Relaxed structures: Fd-3m MgCu2(111) on P-421m BaSe3(100)

3 cells of MgCu2(111) on 2 of BaSe3(100), with [1-21] along [01-1]; the film is strained by −0.5% and −0.7% in the plane and +0.6% along its normal. The learned potential PET-MAD placed the film on the substrate, for up to three pairs of terminations. DFT then relaxed up to 6 Å on each side of the interface, with the rest of the substrate held and the rest of the film rigid, and the same atoms of each slab alone.

The interface (14 Ba, 36 Cu, 18 Mg and 42 Se atoms), relaxed in r2SCAN+rVV10:
110
Lattice="4.2286 7.3075 0 -4.2286 7.3075 0 0 0 50.4" pbc="T T F"
Se -2.121 9.313 6.734
Se 2.107 9.313 6.734
Se 0.778 3.45 8.032
Se 0.779 10.758 8.032
Ba 0.023 0.088 8.435
Ba 0.023 7.395 8.435
Se -2.148 4.957 9.428
Se 2.08 4.957 9.428
Se -2.055 8.767 10.514
Se 2.173 8.767 10.514
Ba 0.017 3.712 11.829
Ba 0.017 11.02 11.829
Se -0.733 7.349 11.911
Se 3.495 7.349 11.911
Se -2.056 5.91 13.255
Se 2.172 5.91 13.255
Se -2.172 9.564 14.114
Se 2.056 9.564 14.114
Ba 0 0 15.511
Se 0.724 3.654 15.511
Ba 0 7.308 15.511
Se 0.724 10.961 15.511
Se -2.172 5.051 16.909
Se 2.056 5.051 16.909
Se -2.056 8.705 17.767
Se 2.172 8.705 17.767
Ba 0 3.654 19.165
Se -0.724 7.308 19.165
Se 3.504 7.308 19.165
Ba 0 10.961 19.165
Se -2.056 5.91 20.562
Se 2.172 5.91 20.562
Se -2.172 9.564 21.421
Se 2.056 9.564 21.421
Ba 0 0 22.819
Se 0.724 3.654 22.819
Ba 0 7.308 22.819
Se 0.724 10.961 22.819
Se -2.172 5.051 24.216
Se 2.056 5.051 24.216
Se -2.056 8.705 25.075
Se 2.172 8.705 25.075
Ba 0.072 3.609 26.413
Se -0.732 7.247 26.385
Se 3.47 7.267 26.43
Ba -0.038 10.906 26.542
Se -1.942 5.783 27.871
Se 2.207 5.82 27.9
Se -2.235 9.884 28.771
Se 1.975 10.219 29.453
Ba 0.063 0.317 29.619
Ba -0.025 7.759 29.66
Se 0.521 10.938 31.265
Se 2.265 6.124 31.953
Se -1.845 6.574 32.084
Se 0.014 2.457 32.153
Mg 0.111 4.92 33.03
Mg -4.113 7.336 33.309
Mg 0.128 9.61 33.383
Cu 1.467 12.05 33.523
Cu 1.528 7.334 33.813
Cu -2.608 9.746 33.83
Mg -1.295 12.158 34.328
Mg -1.278 2.446 34.422
Mg -1.264 7.284 34.492
Cu -1.266 4.842 35.702
Cu -3.402 6.052 35.7
Cu 0.852 10.965 35.693
Cu 0.85 3.648 35.822
Cu 0.83 6.054 35.798
Cu 2.976 7.28 35.815
Cu -3.367 8.49 35.834
Cu 0.868 8.502 35.779
Cu -1.266 9.733 35.771
Mg -1.287 2.403 37.321
Mg -1.269 7.289 37.343
Mg -1.274 12.155 37.291
Cu 0.091 4.852 37.808
Cu -4.09 7.251 37.814
Cu 0.14 9.736 37.769
Mg -2.706 4.844 38.269
Mg 1.532 7.276 38.288
Mg -2.688 9.725 38.29
Cu -0.593 1.186 39.805
Cu -0.593 3.625 39.806
Cu 1.517 4.841 39.806
Cu -0.593 6.058 39.805
Cu -2.712 7.277 39.806
Cu -0.593 8.497 39.806
Cu 1.517 9.713 39.806
Cu -0.593 10.929 39.805
Cu -0.593 13.368 39.806
Mg -2.708 4.839 41.277
Mg 1.52 7.275 41.277
Mg -2.708 9.711 41.277
Cu -1.298 2.405 41.783
Cu -1.298 7.277 41.783
Cu -1.298 12.149 41.783
Mg 0.11 4.84 42.406
Mg -4.118 7.276 42.406
Mg 0.111 9.712 42.406
Cu 0.129 2.403 43.708
Cu -2.013 3.641 43.707
Cu -2.014 6.043 43.707
Cu 2.216 6.077 43.707
Cu 0.129 7.275 43.708
Cu -2.013 8.512 43.707
Cu 2.215 8.479 43.707
Cu -2.014 10.915 43.707
Cu 0.129 12.146 43.708

The strained slab of Fd-3m MgCu2(111) alone (36 Cu and 18 Mg atoms), relaxed in r2SCAN+rVV10:
54
Lattice="4.2286 7.3075 0 -4.2286 7.3075 0 0 0 24" pbc="T T F"
Mg 0.158 4.844 6.783
Mg -4.071 7.28 6.783
Mg 0.158 9.716 6.783
Cu -2.671 4.845 7.243
Cu 1.558 7.281 7.243
Cu -2.671 9.717 7.243
Mg -1.254 2.409 7.766
Mg -1.253 7.28 7.766
Mg -1.254 12.152 7.766
Cu -1.254 4.845 9.243
Cu 2.975 7.28 9.243
Cu -1.254 9.716 9.243
Cu 0.859 3.629 9.255
Cu -3.37 6.064 9.255
Cu 0.859 6.061 9.255
Cu -3.369 8.497 9.255
Cu 0.859 8.5 9.255
Cu 0.859 10.932 9.255
Mg -1.261 2.409 10.755
Mg -1.261 7.281 10.755
Mg -1.261 12.152 10.755
Cu 0.138 4.845 11.253
Cu -4.091 7.281 11.253
Cu 0.138 9.717 11.253
Mg -2.674 4.845 11.742
Mg 1.555 7.281 11.742
Mg -2.674 9.717 11.742
Cu -0.558 1.19 13.258
Cu -0.558 3.629 13.259
Cu 1.551 4.845 13.26
Cu -0.558 6.062 13.258
Cu -2.678 7.281 13.26
Cu -0.558 8.501 13.259
Cu 1.551 9.717 13.26
Cu -0.558 10.934 13.258
Cu -0.558 13.373 13.259
Mg -2.674 4.843 14.73
Mg 1.555 7.279 14.73
Mg -2.674 9.715 14.73
Cu -1.264 2.41 15.236
Cu -1.264 7.281 15.236
Cu -1.264 12.153 15.236
Mg 0.145 4.844 15.859
Mg -4.084 7.28 15.859
Mg 0.145 9.716 15.859
Cu 0.164 2.407 17.161
Cu -1.978 3.645 17.16
Cu -1.979 6.047 17.16
Cu 2.251 6.081 17.16
Cu 0.164 7.279 17.161
Cu -1.978 8.517 17.16
Cu 2.249 8.483 17.16
Cu -1.979 10.919 17.16
Cu 0.164 12.151 17.161

The interface (14 Ba, 36 Cu, 18 Mg and 42 Se atoms), relaxed in r2SCAN+rVV10:
110
Lattice="4.2286 7.3075 0 -4.2286 7.3075 0 0 0 51.2" pbc="T T F"
Se -2.121 9.313 6.83
Se 2.107 9.313 6.83
Se 0.778 3.45 8.129
Se 0.779 10.758 8.129
Ba 0.023 0.088 8.532
Ba 0.023 7.395 8.532
Se -2.148 4.957 9.525
Se 2.08 4.957 9.525
Se -2.055 8.767 10.611
Se 2.173 8.767 10.611
Ba 0.017 3.712 11.926
Ba 0.017 11.02 11.926
Se -0.733 7.349 12.008
Se 3.495 7.349 12.008
Se -2.056 5.91 13.352
Se 2.172 5.91 13.352
Se -2.172 9.564 14.211
Se 2.056 9.564 14.211
Ba 0 0 15.608
Se 0.724 3.654 15.608
Ba 0 7.308 15.608
Se 0.724 10.961 15.608
Se -2.172 5.051 17.006
Se 2.056 5.051 17.006
Se -2.056 8.705 17.865
Se 2.172 8.705 17.865
Ba 0 3.654 19.262
Se -0.724 7.308 19.262
Se 3.504 7.308 19.262
Ba 0 10.961 19.262
Se -2.056 5.91 20.66
Se 2.172 5.91 20.66
Se -2.172 9.564 21.518
Se 2.056 9.564 21.518
Ba 0 0 22.916
Se 0.724 3.654 22.916
Ba 0 7.308 22.916
Se 0.724 10.961 22.916
Se -2.172 5.051 24.313
Se 2.056 5.051 24.313
Se -2.056 8.705 25.172
Se 2.172 8.705 25.172
Se -0.644 7.318 26.434
Ba 0.011 10.991 26.438
Se 3.431 7.224 26.576
Ba 0.042 3.441 26.75
Se -1.925 5.891 27.821
Se 2.158 5.779 28.065
Se 1.963 9.871 28.903
Se -2.698 9.577 29.486
Ba -0.126 7.763 29.779
Ba 0.147 14.095 30.204
Se -1.81 4.265 30.591
Mg 0.422 3.119 31.653
Se -1.421 11.595 32.27
Se 2.633 8.506 32.361
Se -1.348 6.615 32.477
Mg 1.319 11.11 32.922
Mg 1.329 6.343 33.121
Cu -0.72 2.693 34.423
Cu 1.39 3.899 34.378
Cu -0.744 5.096 34.41
Cu -2.829 6.327 34.487
Cu 3.484 7.571 34.514
Cu 1.393 8.824 34.54
Cu -0.725 10.03 34.526
Cu -0.724 12.441 34.499
Cu -0.701 7.568 34.591
Mg -2.846 8.795 35.844
Mg 1.397 6.358 36.045
Mg 1.399 11.229 35.953
Cu 0 3.923 36.392
Cu -0.009 13.674 36.441
Cu -0.031 8.807 36.482
Mg -1.433 6.367 36.991
Mg 2.828 8.804 36.985
Mg -1.421 11.225 36.975
Cu 0.704 2.719 38.442
Cu -1.405 3.929 38.446
Cu 0.706 5.14 38.447
Cu 2.821 6.371 38.468
Cu -3.527 7.583 38.467
Cu 0.701 7.589 38.477
Cu -1.411 8.804 38.489
Cu 0.707 10.02 38.463
Cu 0.707 12.458 38.452
Mg -1.399 6.369 39.954
Mg 2.83 8.805 39.954
Mg -1.399 11.24 39.954
Cu 1.421 6.371 40.473
Cu -2.808 8.807 40.473
Cu 1.421 11.243 40.473
Mg 0.012 3.933 40.933
Mg 0.012 8.805 40.933
Mg 0.012 13.677 40.933
Cu 0.012 1.502 42.458
Cu -2.104 5.155 42.458
Cu 2.124 5.156 42.461
Cu 0.012 6.374 42.458
Cu -2.105 7.592 42.461
Cu 2.125 7.591 42.458
Cu -2.104 10.027 42.458
Cu 2.124 10.028 42.461
Cu 0.012 11.245 42.458
Mg 0.011 3.936 43.909
Mg 0.011 8.807 43.909
Mg 0.011 13.679 43.909
Cu -1.396 6.371 44.393
Cu 2.833 8.807 44.393
Cu -1.396 11.243 44.393

The strained slab of Fd-3m MgCu2(111) alone (36 Cu and 18 Mg atoms), relaxed in r2SCAN+rVV10:
54
Lattice="4.2286 7.3075 0 -4.2286 7.3075 0 0 0 25.6" pbc="T T F"
Mg 1.385 6.371 7.177
Mg -2.843 8.807 7.177
Mg 1.385 11.243 7.177
Cu -0.737 2.706 8.465
Cu 1.402 3.937 8.463
Cu -0.738 5.169 8.465
Cu -2.826 6.372 8.463
Cu -0.737 7.577 8.465
Cu 3.491 7.604 8.465
Cu 1.402 8.808 8.463
Cu -0.738 10.04 8.465
Cu -0.737 12.449 8.465
Mg 1.391 6.372 10.027
Mg -2.837 8.808 10.027
Mg 1.391 11.243 10.027
Cu -0.013 3.937 10.468
Cu -0.013 8.808 10.468
Cu -0.013 13.68 10.468
Mg -1.42 6.372 10.987
Mg 2.809 8.808 10.987
Mg -1.42 11.243 10.987
Cu 0.699 2.72 12.487
Cu -1.415 3.937 12.484
Cu 0.699 5.154 12.488
Cu 2.813 6.373 12.484
Cu -3.53 7.59 12.488
Cu 0.699 7.591 12.487
Cu -1.415 8.809 12.484
Cu 0.699 10.026 12.488
Cu 0.699 12.463 12.487
Mg -1.415 6.372 13.981
Mg 2.814 8.808 13.981
Mg -1.415 11.244 13.981
Cu 1.405 6.374 14.501
Cu -2.824 8.81 14.501
Cu 1.405 11.246 14.501
Mg -0.004 3.937 14.961
Mg -0.004 8.809 14.961
Mg -0.004 13.68 14.961
Cu -0.004 1.506 16.485
Cu -2.12 5.159 16.485
Cu 2.108 5.16 16.488
Cu -0.004 6.377 16.485
Cu -2.121 7.596 16.488
Cu 2.109 7.595 16.485
Cu -2.12 10.03 16.485
Cu 2.108 10.031 16.488
Cu -0.004 11.249 16.485
Mg -0.005 3.939 17.936
Mg -0.005 8.811 17.936
Mg -0.005 13.682 17.936
Cu -1.412 6.375 18.421
Cu 2.816 8.81 18.421
Cu -1.412 11.246 18.421

The interface (14 Ba, 36 Cu, 18 Mg and 42 Se atoms), relaxed in r2SCAN+rVV10:
110
Lattice="4.2286 7.3075 0 -4.2286 7.3075 0 0 0 50.4" pbc="T T F"
Se -2.121 9.313 6.675
Se 2.107 9.313 6.675
Se 0.778 3.45 7.974
Se 0.779 10.758 7.974
Ba 0.023 0.088 8.377
Ba 0.023 7.395 8.377
Se -2.148 4.957 9.37
Se 2.08 4.957 9.37
Se -2.055 8.767 10.456
Se 2.173 8.767 10.456
Ba 0.017 3.712 11.771
Ba 0.017 11.02 11.771
Se -0.733 7.349 11.853
Se 3.495 7.349 11.853
Se -2.056 5.91 13.197
Se 2.172 5.91 13.197
Se -2.172 9.564 14.056
Se 2.056 9.564 14.056
Ba 0 0 15.453
Se 0.724 3.654 15.453
Ba 0 7.308 15.453
Se 0.724 10.961 15.453
Se -2.172 5.051 16.851
Se 2.056 5.051 16.851
Se -2.056 8.705 17.709
Se 2.172 8.705 17.709
Ba 0 3.654 19.107
Se -0.724 7.308 19.107
Se 3.504 7.308 19.107
Ba 0 10.961 19.107
Se -2.056 5.91 20.504
Se 2.172 5.91 20.504
Se -2.172 9.564 21.363
Se 2.056 9.564 21.363
Ba 0 0 22.761
Se 0.724 3.654 22.761
Ba 0 7.308 22.761
Se 0.724 10.961 22.761
Se -2.172 5.051 24.158
Se 2.056 5.051 24.158
Se -2.056 8.705 25.017
Se 2.172 8.705 25.017
Se 3.446 7.213 26.345
Ba 0.057 10.94 26.346
Se -0.727 7.299 26.373
Ba -0.039 3.579 26.483
Se 2.163 5.771 27.798
Se -1.989 5.867 27.828
Se 2.035 9.934 28.722
Se -2.401 10.153 29.291
Ba -0.032 7.866 29.621
Ba 4.076 7.531 29.659
Se 0.399 2.94 31.318
Se -1.977 6.17 31.443
Se 1.823 6.209 31.972
Se 0.792 10.339 32.081
Cu -0.958 4.618 33.017
Cu -1.014 2.216 33.329
Cu -0.97 7.105 33.335
Cu 1.167 8.245 33.29
Cu -0.914 11.944 33.283
Cu 1.201 3.428 33.411
Cu -0.989 9.515 33.43
Cu -3.066 5.879 33.456
Cu 3.351 7.147 33.486
Mg 1.146 5.855 34.677
Mg -3.078 8.339 34.721
Mg 1.159 10.742 34.756
Cu -0.316 3.533 35.265
Cu -0.267 8.219 35.342
Cu -0.214 13.141 35.381
Mg -1.659 5.872 35.844
Mg 2.578 8.31 35.845
Mg -1.684 10.754 35.841
Cu 0.445 2.223 37.312
Cu -1.667 3.436 37.31
Cu 0.453 4.651 37.322
Cu 2.563 5.865 37.323
Cu 0.465 7.088 37.35
Cu -1.671 8.309 37.336
Cu 0.452 9.524 37.311
Cu -3.771 7.093 37.36
Cu 0.452 11.951 37.369
Mg -1.655 5.866 38.863
Mg 2.573 8.302 38.863
Mg -1.655 10.738 38.863
Cu 1.164 5.865 39.346
Cu -3.064 8.301 39.346
Cu 1.164 10.737 39.346
Mg -0.246 3.427 39.826
Mg -0.246 8.299 39.826
Mg -0.246 13.171 39.826
Cu -0.249 0.99 41.339
Cu -2.364 4.648 41.343
Cu 1.866 4.645 41.342
Cu -0.249 5.862 41.339
Cu -2.362 7.081 41.342
Cu 1.865 7.084 41.343
Cu -2.364 9.52 41.343
Cu 1.866 9.517 41.342
Cu -0.249 10.733 41.339
Mg -0.248 3.427 42.819
Mg -0.248 8.299 42.819
Mg -0.248 13.17 42.819
Cu -1.654 5.866 43.342
Cu 2.575 8.302 43.342
Cu -1.654 10.738 43.342
Mg 1.164 5.865 43.774
Mg -3.064 8.301 43.774
Mg 1.165 10.737 43.774

The strained slab of Fd-3m MgCu2(111) alone (36 Cu and 18 Mg atoms), relaxed in r2SCAN+rVV10:
54
Lattice="4.2286 7.3075 0 -4.2286 7.3075 0 0 0 24" pbc="T T F"
Cu -0.996 2.177 6.829
Cu 1.145 3.413 6.804
Cu -0.996 4.65 6.828
Cu -3.084 5.849 6.804
Cu -0.996 7.049 6.829
Cu 3.233 7.085 6.828
Cu 1.145 8.284 6.804
Cu -0.996 9.521 6.828
Cu -0.996 11.921 6.829
Mg 1.133 5.849 8.112
Mg -3.096 8.285 8.112
Mg 1.133 10.721 8.112
Cu -0.279 3.414 8.741
Cu -0.279 8.286 8.741
Cu -0.279 13.158 8.741
Mg -1.679 5.849 9.255
Mg 2.55 8.285 9.255
Mg -1.678 10.721 9.255
Cu 0.449 2.195 10.722
Cu -1.668 3.414 10.725
Cu 0.449 4.634 10.722
Cu 2.56 5.85 10.725
Cu -3.779 7.07 10.722
Cu 0.45 7.067 10.722
Cu -1.668 8.286 10.725
Cu 0.449 9.506 10.722
Cu 0.449 11.938 10.722
Mg -1.67 5.851 12.248
Mg 2.559 8.287 12.248
Mg -1.67 10.723 12.248
Cu 1.15 5.85 12.731
Cu -3.079 8.286 12.731
Cu 1.15 10.722 12.731
Mg -0.26 3.413 13.211
Mg -0.26 8.284 13.211
Mg -0.26 13.156 13.211
Cu -0.264 0.975 14.724
Cu -2.378 4.633 14.728
Cu 1.852 4.63 14.727
Cu -0.264 5.847 14.724
Cu -2.377 7.066 14.727
Cu 1.85 7.069 14.728
Cu -2.378 9.505 14.728
Cu 1.852 9.502 14.727
Cu -0.264 10.718 14.724
Mg -0.262 3.412 16.204
Mg -0.263 8.284 16.204
Mg -0.262 13.155 16.204
Cu -1.668 5.851 16.727
Cu 2.56 8.287 16.727
Cu -1.668 10.723 16.727
Mg 1.15 5.85 17.159
Mg -3.079 8.286 17.159
Mg 1.15 10.722 17.159
